Relaxed structures: GaAs0.9375P0.0625/In0.6875Ga0.3125P on GaAs(001)

Each layer is strained to the substrate's lattice, and an alloy is one quasirandom cell.

A superlattice of the two layers (As23Ga30In18P25), relaxed in r2SCAN:
96
Lattice="7.9917 0 0 0 7.9917 0 0 0 34.4011" pbc="T T T"
Ga 0.005 0.003 0.738
Ga 0.005 3.99 0.691
Ga 3.991 3.99 0.734
Ga 3.991 0.003 0.753
As 5.999 0.003 2.141
As 1.987 3.99 2.128
As 6.005 3.991 2.119
As 1.993 0.006 2.151
Ga 1.99 2.002 3.548
Ga 6.003 2.001 3.54
Ga 1.994 5.989 3.533
Ga 5.999 5.989 3.528
As 3.999 2 4.935
As -0.001 5.991 4.939
As 3.998 5.99 4.928
As 7.991 1.999 4.963
Ga 3.998 3.996 6.334
Ga 3.998 7.99 6.334
Ga 0 4.007 6.356
Ga 0 7.979 6.356
As 2.008 4.005 7.744
As 5.986 4.005 7.746
As 2.006 7.981 7.75
As 5.987 7.981 7.751
Ga 1.999 2.001 9.132
Ga 5.994 2.001 9.132
Ga 2.043 5.989 9.17
Ga 5.951 5.989 9.171
As 0.001 2.009 10.539
As 3.997 2.001 10.526
As 0.001 5.981 10.535
P 3.997 5.988 10.521
Ga 3.997 4.043 11.887
Ga 3.998 7.942 11.868
Ga 0.001 7.988 11.916
Ga 0 3.999 11.967
As 2.031 4.008 13.337
As 5.962 4.007 13.341
As 2.014 7.979 13.285
As 5.981 7.98 13.289
Ga 2.034 1.973 14.701
Ga 5.962 1.973 14.709
Ga 2.019 6.019 14.733
Ga 5.976 6.019 14.736
As 0.006 1.979 16.042
As 0.003 6.013 16.083
As 3.994 1.899 16.152
As 3.996 6.092 16.166
In 0.007 0.015 17.725
Ga 3.993 0.006 17.693
In 0.008 3.982 17.663
In 3.992 3.99 17.668
P 2.119 0.009 19.135
P 5.876 0.019 19.116
P 1.999 3.99 19.18
P 5.996 3.977 19.16
In 5.956 5.993 20.634
In 2.042 2 20.702
In 5.951 2 20.697
In 2.042 5.995 20.682
P 7.972 6.008 22.118
P 7.99 1.989 22.168
P 4.024 5.893 22.241
P 3.999 2.106 22.295
Ga 4.015 4.024 23.68
In 7.966 4.021 23.666
In 4.017 7.974 23.659
In 7.963 7.972 23.667
P 2.102 4.098 25.06
P 1.998 7.894 25.128
P 5.985 0.002 25.217
P 5.883 3.998 25.15
In 2.031 2.01 26.488
Ga 5.946 2.002 26.496
Ga 2.038 5.99 26.481
Ga 5.957 5.992 26.489
P 0.002 5.966 27.727
P 7.885 2.024 27.816
P 4.089 1.91 27.947
P 3.997 6.076 27.857
In 4.016 4.018 29.336
In 7.968 4.021 29.324
Ga 4.019 7.967 29.303
In 7.973 7.967 29.27
P 2.092 7.987 30.682
P 5.903 7.963 30.728
P 1.993 3.997 30.814
P 5.996 4.015 30.863
In 2.018 1.961 32.279
In 5.976 1.958 32.292
In 2.017 6.027 32.285
In 5.976 6.027 32.339
P 0.005 1.97 33.809
P 3.992 1.986 33.848
P 0.015 6.018 33.829
P 3.982 6.003 33.868
